Relaxed structures: P63/mmc Zr(10-10) on P212121 ZnO2H2(101)

3 cells of Zr(10-10) on 1 of ZnO2H2(101), with [0001] along [010]; the film is strained by −0.2% and −1.6% in the plane and +0.8% along its normal. The learned potential PET-MAD placed the film on the substrate, for up to three pairs of terminations. DFT then relaxed up to 6 Å on each side of the interface, with the rest of the substrate held and the rest of the film rigid, and the same atoms of each slab alone.

The interface (40 H, 40 O, 20 Zn and 30 Zr atoms), relaxed in r2SCAN+rVV10:
130
Lattice="5.0583 0 0 0 9.6927 0 0 0 48" pbc="T T F"
H 1.984 3.234 6.713
O 2.198 3.789 7.465
H 0.927 6.08 7.789
H 3.516 3.274 8.19
Zn 0.814 3.902 8.749
O 0.616 5.95 8.693
O 4.232 2.949 8.823
H 4.161 6.852 8.866
O 3.476 7.531 9.068
Zn 1.813 6.942 9.853
Zn 4.251 9.026 9.885
O 0.998 8.716 10.311
H 1.654 9.452 10.344
Zn 3.349 2.59 10.465
O 1.656 3.541 10.547
O 3.11 0.611 10.67
H 0.972 3.171 11.144
H 1.82 5.033 11.254
O 1.919 5.982 11.545
H 3.195 0.452 11.652
O 4.488 2.946 12.038
H 0.79 8.555 12.044
H 4.367 3.884 12.314
H 3.418 5.786 12.424
O 4.11 5.451 13.043
O 0.611 8.35 12.989
Zn 0.749 6.387 13.059
O 3.472 0.198 13.268
H 4.183 9.197 13.255
Zn 4.326 1.922 13.68
Zn 1.797 9.424 14.127
O 0.943 1.455 14.54
H 1.654 2.149 14.553
Zn 3.261 4.916 14.726
O 3.106 2.969 14.807
O 1.586 5.893 14.771
H 0.875 5.545 15.371
H 1.83 7.408 15.455
H 3.228 2.738 15.767
O 1.953 8.349 15.753
H 0.699 1.259 16.19
O 4.482 5.34 16.204
H 4.359 6.281 16.502
H 3.404 8.144 16.586
O 0.576 1.028 17.151
O 4.115 7.796 17.187
Zn 0.732 8.773 17.231
H 4.183 1.847 17.405
O 3.472 2.541 17.418
Zn 4.326 4.265 17.83
Zn 1.797 2.074 18.277
O 0.943 3.798 18.689
H 1.654 4.492 18.702
Zn 3.261 7.258 18.876
O 1.586 8.236 18.92
O 3.106 5.311 18.956
H 0.875 7.888 19.521
H 1.83 0.058 19.605
O 1.953 0.999 19.903
H 3.228 5.08 19.917
H 0.699 3.602 20.34
O 4.482 7.683 20.354
H 3.404 0.794 20.735
H 4.359 8.624 20.652
O 4.115 0.446 21.336
O 0.576 3.371 21.3
Zn 0.732 1.423 21.381
H 4.183 4.19 21.554
O 3.472 4.884 21.567
Zn 4.326 6.608 21.98
Zn 1.797 4.417 22.427
O 0.839 6.051 22.984
H 1.536 6.741 23.035
Zn 3.206 9.549 22.954
O 1.606 0.914 23.058
O 3.049 7.614 23.115
H 0.889 0.536 23.617
H 2.058 2.461 23.782
H 3.306 7.342 24.023
O 2.249 3.388 24.051
O 4.458 0.242 24.402
H 4.467 1.175 24.702
H 3.846 3.22 24.897
H 4.903 6.387 25.013
O 4.562 2.853 25.463
O 4.209 6.844 25.52
Zn 1.25 3.713 25.706
Zn 4.751 8.674 25.868
H 2.194 9.088 25.95
H 2.403 5.864 25.979
O 1.781 5.362 26.528
O 1.429 9.191 26.528
H 1.572 1.282 26.64
O 1.843 2.185 26.937
Zn 3.871 1.982 27.021
O 3.803 0.01 27.281
Zn 4.373 6.517 27.597
H 4.381 9.326 28.062
H 0.742 4.148 28.39
Zr 2.002 8.852 28.661
Zr 1.854 5.735 28.76
O 4.349 2.391 28.853
Zr 1.67 2.492 29.163
Zr 4.31 4.226 29.91
Zr 4.469 7.385 30.035
Zr 4.322 0.764 30.206
Zr 1.772 0.727 31.791
Zr 1.745 4.108 31.795
Zr 1.856 7.289 31.767
Zr 4.296 2.46 32.784
Zr 4.312 5.685 32.849
Zr 4.321 8.914 32.922
Zr 1.785 2.423 34.69
Zr 1.785 5.654 34.69
Zr 1.785 8.884 34.69
Zr 4.313 0.813 35.653
Zr 4.313 4.044 35.653
Zr 4.313 7.274 35.653
Zr 1.781 0.804 37.492
Zr 1.781 4.035 37.492
Zr 1.781 7.266 37.492
Zr 4.309 2.422 38.44
Zr 4.309 5.653 38.44
Zr 4.309 8.884 38.44
Zr 1.785 2.41 40.236
Zr 1.785 5.641 40.236
Zr 1.785 8.872 40.236
Zr 4.312 0.801 41.168
Zr 4.312 4.032 41.168
Zr 4.312 7.263 41.168

The slab of P212121 ZnO2H2(101) alone (40 H, 40 O and 20 Zn atoms), relaxed in r2SCAN+rVV10:
100
Lattice="5.0583 0 0 0 9.6927 0 0 0 35.84" pbc="T T F"
H 1.984 3.234 6.58
O 2.198 3.789 7.332
H 0.927 6.08 7.655
H 3.516 3.274 8.056
Zn 0.814 3.902 8.616
O 0.616 5.95 8.56
O 4.232 2.949 8.69
H 4.161 6.852 8.733
O 3.476 7.531 8.935
Zn 1.813 6.942 9.719
Zn 4.251 9.026 9.751
O 0.998 8.716 10.177
H 1.654 9.452 10.21
Zn 3.349 2.59 10.331
O 1.656 3.541 10.413
O 3.11 0.611 10.536
H 0.972 3.171 11.01
H 1.82 5.033 11.12
O 1.919 5.982 11.412
H 3.195 0.452 11.518
O 4.488 2.946 11.904
H 0.79 8.555 11.91
H 4.367 3.884 12.181
H 3.418 5.786 12.29
O 4.11 5.451 12.909
Zn 0.749 6.387 12.926
O 0.611 8.35 12.855
O 3.472 0.198 13.135
H 4.183 9.197 13.122
Zn 4.326 1.922 13.547
Zn 1.797 9.424 13.994
O 0.943 1.455 14.406
H 1.654 2.149 14.419
Zn 3.261 4.916 14.593
O 1.586 5.893 14.637
O 3.106 2.969 14.673
H 0.875 5.545 15.238
H 1.83 7.408 15.321
H 3.228 2.738 15.633
O 1.953 8.349 15.62
H 0.699 1.259 16.057
O 4.482 5.34 16.071
H 4.359 6.281 16.369
H 3.404 8.144 16.452
O 0.576 1.028 17.017
O 4.115 7.796 17.053
Zn 0.732 8.773 17.097
H 4.183 1.847 17.271
O 3.472 2.541 17.284
Zn 4.326 4.265 17.696
Zn 1.797 2.074 18.143
O 0.943 3.798 18.556
H 1.654 4.492 18.569
Zn 3.261 7.258 18.742
O 3.106 5.311 18.823
O 1.586 8.236 18.787
H 0.875 7.888 19.387
H 1.83 0.058 19.471
O 1.953 0.999 19.769
H 3.228 5.08 19.783
H 0.699 3.602 20.206
O 4.482 7.683 20.22
H 4.359 8.624 20.519
H 3.404 0.794 20.602
O 4.115 0.446 21.203
Zn 0.732 1.423 21.247
O 0.576 3.371 21.167
H 4.183 4.19 21.421
O 3.472 4.884 21.434
Zn 4.326 6.608 21.846
Zn 1.797 4.417 22.293
O 0.941 6.141 22.706
H 1.643 6.834 22.729
O 1.584 0.882 22.928
Zn 3.282 9.644 22.916
O 3.144 7.681 22.988
H 0.89 0.555 23.549
H 1.85 2.456 23.654
O 1.966 3.393 23.934
H 3.314 7.476 23.933
H 0.651 5.883 24.33
O 4.453 0.349 24.427
H 4.356 1.298 24.72
H 3.498 3.168 24.828
O 0.561 5.72 25.308
O 4.188 2.794 25.416
Zn 0.82 3.742 25.503
H 4.165 6.575 25.642
O 3.508 7.31 25.688
Zn 1.708 6.982 26.104
Zn 4.326 9.084 26.127
O 0.939 8.495 26.896
O 1.724 3.423 27.144
H 1.622 9.176 27.097
Zn 3.358 2.45 27.218
O 3.136 0.405 27.275
H 1.012 3.11 27.783
H 3.424 0.268 28.186
O 4.733 2.589 28.509
H 4.503 3.139 29.261

The strained slab of P63/mmc Zr(10-10) alone (30 Zr atoms), relaxed in r2SCAN+rVV10:
30
Lattice="5.0583 0 0 0 9.6927 0 0 0 25.6" pbc="T T F"
Zr 1.712 2.385 6.723
Zr 1.713 5.617 6.729
Zr 1.706 8.847 6.73
Zr 4.239 0.769 7.681
Zr 4.237 4.001 7.682
Zr 4.239 7.232 7.679
Zr 1.71 0.769 9.499
Zr 1.707 3.999 9.499
Zr 1.709 7.23 9.499
Zr 4.237 2.385 10.494
Zr 4.237 5.614 10.494
Zr 4.238 8.847 10.494
Zr 1.71 2.381 12.322
Zr 1.71 5.612 12.322
Zr 1.71 8.843 12.322
Zr 4.239 0.771 13.285
Zr 4.239 4.002 13.285
Zr 4.239 7.233 13.285
Zr 1.706 0.763 15.125
Zr 1.706 3.994 15.125
Zr 1.706 7.224 15.125
Zr 4.235 2.381 16.073
Zr 4.235 5.611 16.073
Zr 4.235 8.842 16.073
Zr 1.71 2.369 17.869
Zr 1.71 5.6 17.869
Zr 1.71 8.831 17.869
Zr 4.238 0.76 18.8
Zr 4.238 3.991 18.8
Zr 4.238 7.221 18.8
